Relaxed structures from a DFT study of an O dangling bond (backed by one Ge) near the interface of GeO2 on Ge(001)

They can include metastable forms and reference structures, such as a clean host or a free molecule. Learned potentials proposed many of the starting structures, and made any amorphous part.

A periodic cell (Ge124H5O63, charge +1), relaxed in HSE06:
192
Lattice="11.3532 0 0 0 11.3532 0 0.4811 -0.3806 28.5721" pbc="T T T"
O 4.998 4.861 0.136
H 4.366 9.261 0.098
O 5.807 0.538 0.592
O 3.172 2.834 0.843
O 8.586 8.239 0.81
H 11.136 5.41 0.965
Ge 7.206 1.354 1.341
Ge 2.041 7.444 1.33
Ge 9.757 9.484 1.335
Ge 1.988 1.662 1.461
Ge 4.285 4.038 1.529
Ge 3.878 9.17 1.527
Ge 10.188 4.363 1.559
Ge 7.451 7.13 1.667
Ge 0.19 8.406 2.673
Ge 3.056 11.182 2.728
Ge 8.604 11.191 2.678
Ge 0.187 2.747 2.771
Ge 5.915 2.79 2.842
Ge 2.949 5.631 2.773
Ge 5.744 8.355 2.894
Ge 8.738 5.609 3.037
Ge 10.076 1.262 4.105
Ge 4.492 1.261 4.175
Ge 1.554 4.197 4.212
Ge 1.525 9.879 4.163
Ge 7.191 9.863 4.199
Ge 7.266 4.167 4.326
Ge 4.4 6.905 4.3
Ge 10.218 7.051 4.28
Ge 3.024 2.725 5.548
Ge 8.713 2.689 5.612
Ge 2.963 8.423 5.592
Ge 8.681 8.459 5.586
Ge 0.115 11.253 5.604
Ge 5.818 5.538 5.726
Ge 0.2 5.584 5.697
Ge 5.853 11.259 5.677
Ge 1.572 1.331 6.977
Ge 10.104 4.137 7.042
Ge 7.275 7.025 7.019
Ge 4.401 9.821 7.029
Ge 7.29 1.311 7.069
Ge 4.399 4.098 7.079
Ge 1.609 7.004 7.083
Ge 10.07 9.845 7.057
Ge 2.976 -0.093 8.404
Ge 0.184 2.729 8.445
Ge 8.671 5.581 8.418
Ge 5.843 8.416 8.446
Ge 8.68 -0.101 8.502
Ge 5.85 2.71 8.473
Ge 3.011 5.561 8.488
Ge 0.146 8.408 8.455
Ge 7.264 4.177 9.844
Ge 1.589 9.832 9.836
Ge 4.392 1.296 9.851
Ge 10.128 1.319 9.885
Ge 1.58 4.136 9.896
Ge 4.453 6.985 9.88
Ge 10.074 6.979 9.866
Ge 7.24 9.829 9.898
Ge 8.705 2.788 11.243
Ge 0.196 -0.129 11.275
Ge 5.773 -0.119 11.281
Ge 3.018 2.717 11.306
Ge 5.847 5.548 11.296
Ge 11.494 5.562 11.277
Ge 3.022 8.433 11.254
Ge 8.662 8.393 11.299
Ge 7.197 1.398 12.564
Ge 1.593 6.999 12.626
Ge 1.625 1.251 12.714
Ge 4.422 4.152 12.739
Ge 10.103 4.157 12.737
Ge 7.235 6.969 12.721
Ge 10.127 9.811 12.681
Ge 4.383 9.829 12.761
Ge 8.616 -0.032 13.875
Ge 5.854 2.722 14.14
Ge 11.569 2.683 14.073
Ge 2.964 5.6 14.087
Ge 8.676 5.596 14.148
Ge 5.78 8.364 14.138
Ge 11.588 8.377 14.103
Ge 2.994 -0.124 14.26
Ge 7.308 9.86 15.3
Ge 10.05 1.256 15.353
Ge 1.625 4.107 15.49
Ge 10.186 6.955 15.533
Ge 4.523 1.255 15.636
Ge 7.26 4.168 15.564
Ge 4.279 7.02 15.613
Ge 1.56 9.761 15.697
Ge 9.173 8.936 16.53
Ge 10.891 10.758 16.661
Ge 8.945 2.886 16.787
Ge 3.342 3.019 16.901
Ge 11.347 5.259 16.873
Ge 5.636 5.455 16.882
Ge 6.027 11.126 16.896
O 10.094 4.097 17.317
Ge 2.952 8.394 17.261
O 4.503 4.229 17.494
H 6.915 0.624 17.804
O 8.432 8.795 18.145
H 0.592 5.637 18.207
O 6.356 6.401 18.208
O 10.839 0.139 18.294
O 8.461 2.182 18.349
O 2.587 2.44 18.402
Ge 4.689 9.731 18.383
O 2.105 7.392 18.54
O 3.956 11.093 19.261
O 10.676 7.449 19.351
O 6.76 3.926 19.617
Ge 9.204 8.376 19.64
O 5.492 8.733 19.619
O 1.12 9.673 19.619
Ge 6.351 7.222 19.747
Ge 8.265 3.046 19.835
Ge 0.969 7.943 19.755
Ge 11.107 10.737 19.82
Ge 2.661 2.999 20.041
O 9.659 4.013 20.218
O 3.854 4.244 20.27
O 1.143 3.743 20.433
O 7.955 7.482 20.435
O 9.745 9.832 20.456
Ge 5.508 4.434 20.742
Ge 4.016 0.26 20.902
O 11.588 0.638 20.907
O 5.676 6.152 20.977
O 3.012 1.674 21.135
O 8.068 1.959 21.188
Ge 11.006 3.876 21.302
O 5.656 0.659 21.353
O 1.253 7.529 21.431
O 3.488 10.311 21.92
Ge 6.59 1.916 22.108
O 5.786 3.468 22.176
O 10.973 5.332 22.212
Ge 11.215 0.999 22.546
O 10.79 2.67 22.55
O 5.675 8.484 22.578
Ge 0.427 6.749 22.761
O 10.066 -0.076 23.213
Ge 4.413 9.556 23.179
O 10.404 7.577 23.518
O 1.302 0.806 23.602
O 7.671 6.462 23.661
Ge 6.084 7.222 23.741
O 6.985 1.549 23.753
O 4.637 6.216 23.928
O 1.652 6.374 23.949
O 3.225 8.691 24.109
O 5.024 10.879 24.15
O 2.065 3.648 24.32
Ge 9.196 6.791 24.529
Ge 3.177 7.005 24.556
O 7.921 10.385 24.623
Ge 6.563 0.131 24.66
Ge 1.968 1.919 24.686
Ge 9.528 -0.296 24.872
O 0.744 3.306 24.97
O 10.015 5.321 25.079
O 6.032 8.253 25.167
O 10.487 9.793 25.569
H 9.557 0.993 25.671
O 2.919 1.366 25.963
O 8.727 7.663 25.973
Ge 11.117 4.464 26.077
O 6.419 0.666 26.315
O 3.109 6.818 26.292
Ge 7.091 8.008 26.512
O 1.671 10.194 26.481
O 10.354 3.098 26.827
Ge 11.502 9.439 26.915
O 0.456 7.732 26.968
Ge 2.713 0.04 27.142
O 0.97 5.13 27.106
O 6.419 6.595 27.253
Ge 1.793 6.685 27.451
O 6.947 9.439 27.497
O 4.249 10.679 27.453
Ge 5.986 10.908 27.574
O 8.112 4.358 27.704
Ge 9.322 3.224 28.277
O 10.812 9.931 28.437
O 1.839 0.683 28.486
O 8.596 1.645 28.539
Ge 6.936 5.433 28.454

A periodic cell (Ge124H5O63, charge -1), relaxed in HSE06:
192
Lattice="11.3532 0 0 0 11.3532 0 0.4811 -0.3806 28.5721" pbc="T T T"
H 4.357 9.275 0.068
O 5.018 4.856 0.153
O 5.825 0.554 0.597
O 8.579 8.235 0.833
O 3.171 2.832 0.864
H 11.182 5.445 1.053
Ge 7.227 1.365 1.321
Ge 2.029 7.413 1.26
Ge 9.773 9.473 1.318
Ge 1.968 1.645 1.414
Ge 4.287 4.033 1.531
Ge 10.201 4.368 1.517
Ge 3.856 9.152 1.489
Ge 7.457 7.102 1.666
Ge 0.206 8.384 2.649
Ge 0.187 2.746 2.745
Ge 3.047 11.173 2.691
Ge 8.614 11.187 2.659
Ge 5.922 2.78 2.835
Ge 2.942 5.639 2.752
Ge 5.735 8.346 2.861
Ge 8.753 5.585 3.026
Ge 10.078 1.265 4.089
Ge 1.524 9.873 4.142
Ge 4.484 1.248 4.151
Ge 1.553 4.192 4.189
Ge 7.188 9.855 4.17
Ge 7.265 4.163 4.319
Ge 4.396 6.905 4.283
Ge 10.222 7.043 4.264
Ge 3.022 2.722 5.528
Ge 8.713 2.685 5.603
Ge 2.96 8.422 5.579
Ge 8.679 8.454 5.565
Ge 0.116 11.251 5.587
Ge 5.815 5.541 5.713
Ge 0.203 5.579 5.683
Ge 5.851 11.251 5.655
Ge 1.57 1.331 6.964
Ge 10.103 4.137 7.032
Ge 7.273 7.025 7.008
Ge 4.4 9.82 7.017
Ge 10.066 9.844 7.042
Ge 7.284 1.306 7.056
Ge 4.395 4.097 7.065
Ge 1.606 7.003 7.073
Ge 2.976 -0.091 8.395
Ge 0.182 2.729 8.438
Ge 8.669 5.582 8.41
Ge 0.141 8.408 8.447
Ge 5.841 8.416 8.439
Ge 8.676 -0.103 8.493
Ge 5.845 2.709 8.463
Ge 3.009 5.562 8.481
Ge 4.388 1.299 9.85
Ge 7.259 4.177 9.837
Ge 1.584 9.836 9.828
Ge 10.123 1.32 9.88
Ge 1.575 4.14 9.893
Ge 4.448 6.989 9.877
Ge 10.068 6.981 9.863
Ge 7.236 9.829 9.896
Ge 8.697 2.789 11.242
Ge 0.192 -0.126 11.273
Ge 5.769 -0.116 11.283
Ge 3.011 2.72 11.307
Ge 5.845 5.551 11.292
Ge 11.487 5.566 11.279
Ge 3.015 8.441 11.254
Ge 8.659 8.397 11.302
Ge 7.194 1.396 12.571
Ge 1.582 7.013 12.628
Ge 1.615 1.257 12.72
Ge 4.417 4.159 12.737
Ge 10.095 4.159 12.74
Ge 7.227 6.973 12.723
Ge 10.126 9.817 12.686
Ge 4.372 9.839 12.769
Ge 8.62 -0.027 13.889
Ge 5.842 2.722 14.14
Ge 11.554 2.683 14.085
Ge 2.955 5.612 14.079
Ge 5.77 8.369 14.143
Ge 11.585 8.392 14.121
Ge 8.67 5.601 14.152
Ge 2.982 -0.111 14.277
Ge 7.303 9.864 15.304
Ge 10.046 1.256 15.388
Ge 1.621 4.117 15.481
Ge 10.179 6.964 15.542
Ge 7.254 4.163 15.558
Ge 4.258 7.03 15.616
Ge 4.508 1.277 15.655
Ge 1.55 9.778 15.732
Ge 9.161 8.938 16.551
Ge 10.873 10.761 16.726
Ge 8.931 2.892 16.81
Ge 6.021 -0.215 16.892
Ge 3.316 3.044 16.927
Ge 11.35 5.269 16.878
Ge 5.629 5.457 16.857
O 10.091 4.11 17.297
Ge 2.957 8.422 17.295
O 4.475 4.268 17.493
H 6.924 0.643 17.777
O 6.391 6.447 18.114
H 0.601 5.661 18.204
O 8.422 8.793 18.158
O 8.428 2.183 18.346
O 10.764 0.112 18.355
O 2.486 2.499 18.375
Ge 4.719 9.743 18.404
O 2.086 7.467 18.576
O 10.69 7.489 19.325
O 4.011 11.082 19.287
O 6.731 3.943 19.567
O 5.56 8.736 19.591
Ge 6.353 7.19 19.699
Ge 9.193 8.354 19.658
O 1.07 9.744 19.715
Ge 0.955 8.009 19.814
Ge 8.206 3.026 19.859
Ge 11.027 10.78 19.934
Ge 2.563 2.92 20.08
O 9.612 3.985 20.196
O 3.866 4.043 20.287
O 1.086 3.752 20.433
O 7.957 7.393 20.399
O 9.68 9.8 20.506
Ge 5.488 4.409 20.736
O 5.54 6.148 20.84
Ge 3.938 0.241 20.951
O 11.374 0.726 20.983
O 2.689 1.435 20.958
O 7.963 1.911 21.166
Ge 10.945 3.876 21.318
O 5.511 0.843 21.359
O 1.245 7.57 21.47
O 3.559 10.198 21.903
O 10.91 5.421 22.078
Ge 6.524 1.988 22.178
O 5.995 3.647 22.21
O 10.664 2.737 22.587
O 5.741 8.405 22.601
Ge 11.201 1.08 22.694
Ge 0.45 6.709 22.785
Ge 4.466 9.476 23.197
O 9.976 -0.004 23.258
O 3.468 2.729 23.429
O 10.486 7.531 23.636
O 7.752 6.428 23.728
O 1.177 0.916 23.773
O 6.995 1.534 23.77
Ge 6.162 7.172 23.797
O 1.74 6.252 23.864
O 4.732 6.147 23.967
O 3.278 8.586 24.105
O 5.069 10.794 24.163
Ge 2.25 2.216 24.422
Ge 3.231 6.891 24.532
Ge 9.283 6.7 24.632
Ge 6.566 0.125 24.683
O 7.926 10.383 24.72
Ge 9.542 -0.276 24.926
O 1.042 3.48 24.858
O 10.087 5.235 25.137
O 6.071 8.226 25.198
O 10.512 9.79 25.581
H 9.563 0.971 25.784
Ge 11.312 4.242 25.93
O 2.801 1.478 25.963
O 8.763 7.616 26.048
O 6.398 0.689 26.328
O 3.085 6.701 26.269
Ge 7.131 8.027 26.545
O 1.753 10.122 26.559
O 10.396 2.998 26.785
Ge 11.552 9.436 26.904
Ge 2.665 0.169 27.04
O 11.806 7.717 26.977
O 0.869 5.077 27.197
O 6.429 6.631 27.318
Ge 1.737 6.591 27.393
O 6.901 9.458 27.521
O 4.194 10.798 27.539
Ge 5.928 10.938 27.575
O 8.118 4.333 27.68
Ge 9.386 3.229 28.191
Ge 6.964 5.411 28.442
O 10.817 9.907 28.43
O 1.79 0.68 28.481
O 8.653 1.665 28.567

A periodic cell (Ge124H5O63, net moment 1 μB), relaxed in HSE06:
192
Lattice="11.3532 0 0 0 11.3532 0 0.4811 -0.3806 28.5721" pbc="T T T"
O 5.009 4.852 0.144
H 4.336 9.301 0.075
O 5.81 0.556 0.587
O 8.578 8.241 0.819
O 3.162 2.834 0.858
H 11.165 5.431 1.032
Ge 7.212 1.362 1.33
Ge 2.03 7.43 1.289
Ge 9.764 9.48 1.321
Ge 1.97 1.657 1.456
Ge 4.281 4.035 1.531
Ge 10.191 4.366 1.54
Ge 3.858 9.169 1.504
Ge 7.453 7.116 1.666
Ge 0.194 8.396 2.659
Ge 3.047 11.18 2.72
Ge 8.606 11.19 2.665
Ge 0.18 2.752 2.768
Ge 5.913 2.785 2.84
Ge 2.941 5.639 2.76
Ge 5.734 8.354 2.869
Ge 8.742 5.597 3.033
Ge 10.071 1.264 4.099
Ge 4.486 1.256 4.168
Ge 1.551 4.2 4.204
Ge 1.518 9.876 4.156
Ge 7.186 9.86 4.181
Ge 7.26 4.167 4.322
Ge 4.394 6.909 4.287
Ge 10.217 7.048 4.272
Ge 3.02 2.726 5.54
Ge 8.708 2.689 5.608
Ge 2.958 8.424 5.586
Ge 8.676 8.458 5.574
Ge 0.11 11.253 5.598
Ge 5.812 5.544 5.717
Ge 0.199 5.586 5.692
Ge 5.852 11.255 5.667
Ge 1.568 1.333 6.971
Ge 10.1 4.139 7.036
Ge 7.27 7.026 7.013
Ge 4.398 9.822 7.023
Ge 7.285 1.31 7.064
Ge 4.394 4.101 7.073
Ge 1.606 7.006 7.08
Ge 10.064 9.846 7.051
Ge 2.974 -0.091 8.399
Ge 0.179 2.731 8.442
Ge 8.667 5.583 8.413
Ge 5.839 8.417 8.442
Ge 8.675 -0.1 8.499
Ge 5.845 2.712 8.468
Ge 3.007 5.564 8.486
Ge 11.494 8.411 8.452
Ge 4.388 1.299 9.85
Ge 7.26 4.179 9.841
Ge 1.584 9.836 9.834
Ge 10.124 1.322 9.884
Ge 1.574 4.14 9.895
Ge 4.448 6.989 9.881
Ge 10.069 6.981 9.864
Ge 7.235 9.831 9.897
Ge 8.7 2.791 11.244
Ge 0.192 -0.125 11.276
Ge 5.769 -0.116 11.282
Ge 3.013 2.72 11.305
Ge 5.844 5.551 11.295
Ge 11.489 5.566 11.279
Ge 3.016 8.437 11.257
Ge 8.658 8.396 11.299
Ge 7.195 1.398 12.567
Ge 1.586 7.006 12.632
Ge 1.621 1.256 12.717
Ge 4.416 4.156 12.736
Ge 10.099 4.161 12.741
Ge 7.23 6.974 12.722
Ge 10.124 9.813 12.682
Ge 4.376 9.835 12.767
Ge 8.616 -0.031 13.881
Ge 5.845 2.723 14.137
Ge 11.565 2.686 14.079
Ge 2.959 5.604 14.087
Ge 5.775 8.368 14.143
Ge 11.584 8.387 14.114
Ge 8.672 5.604 14.151
Ge 2.986 -0.117 14.269
Ge 7.305 9.865 15.306
Ge 10.053 1.253 15.362
Ge 1.622 4.113 15.493
Ge 10.179 6.966 15.542
Ge 4.515 1.265 15.644
Ge 7.252 4.169 15.554
Ge 4.268 7.025 15.617
Ge 1.551 9.772 15.716
Ge 9.167 8.946 16.548
Ge 10.885 10.769 16.704
Ge 8.937 2.888 16.775
Ge 6.018 -0.222 16.898
Ge 3.332 3.027 16.917
Ge 11.343 5.268 16.877
Ge 5.633 5.457 16.874
O 10.085 4.104 17.292
Ge 2.947 8.404 17.277
O 4.489 4.246 17.497
H 6.91 0.631 17.799
H 0.581 5.642 18.215
O 6.378 6.421 18.167
O 8.424 8.808 18.159
O 10.818 0.141 18.334
O 8.451 2.169 18.321
O 2.559 2.446 18.401
Ge 4.695 9.73 18.393
O 2.093 7.425 18.56
O 10.683 7.481 19.334
O 3.965 11.077 19.279
O 6.759 3.918 19.573
O 5.514 8.728 19.608
Ge 6.359 7.209 19.728
Ge 9.202 8.381 19.653
O 1.104 9.71 19.661
Ge 8.254 3.023 19.819
Ge 0.963 7.979 19.787
Ge 11.084 10.767 19.885
Ge 2.634 2.958 20.063
O 9.653 3.987 20.174
O 3.871 4.156 20.281
O 7.96 7.455 20.423
O 1.133 3.732 20.451
O 9.722 9.832 20.484
Ge 5.522 4.409 20.727
Ge 3.998 0.228 20.933
O 5.642 6.136 20.918
O 11.527 0.676 20.964
O 2.917 1.585 21.105
O 8.049 1.912 21.145
Ge 10.977 3.876 21.297
O 5.62 0.701 21.352
O 1.244 7.562 21.455
O 3.524 10.241 21.924
Ge 6.597 1.917 22.117
O 10.93 5.391 22.106
O 5.907 3.52 22.174
Ge 11.203 1.051 22.63
O 10.707 2.712 22.558
O 5.705 8.427 22.594
Ge 0.446 6.718 22.774
O 10.018 -0.04 23.228
Ge 4.442 9.499 23.201
O 3.329 2.768 23.537
O 10.466 7.535 23.605
O 1.214 0.924 23.717
O 7.012 1.519 23.743
O 7.723 6.435 23.702
Ge 6.134 7.183 23.775
O 1.73 6.264 23.866
O 4.697 6.161 23.956
O 3.254 8.619 24.12
O 5.051 10.825 24.16
Ge 3.21 6.925 24.544
Ge 2.036 2.18 24.602
Ge 9.252 6.724 24.601
Ge 6.573 0.115 24.665
O 7.928 10.368 24.665
Ge 9.535 -0.29 24.895
O 0.987 3.525 24.905
O 10.051 5.253 25.117
O 6.052 8.229 25.183
O 10.498 9.789 25.571
H 9.551 0.98 25.72
O 2.793 1.507 26.013
Ge 11.236 4.311 25.99
O 8.745 7.631 26.02
O 6.418 0.682 26.308
O 3.084 6.7 26.274
Ge 7.11 8.017 26.533
O 1.704 10.202 26.501
O 10.377 3.018 26.806
O 0.48 7.744 26.946
Ge 11.537 9.452 26.902
Ge 2.665 0.157 27.096
O 0.857 5.114 27.204
O 6.421 6.614 27.294
Ge 1.75 6.624 27.424
O 6.902 9.455 27.501
O 4.206 10.789 27.48
Ge 5.945 10.938 27.565
O 8.114 4.339 27.689
Ge 9.36 3.225 28.228
Ge 6.953 5.416 28.449
O 10.817 9.916 28.428
O 1.795 0.672 28.515
O 8.626 1.656 28.559
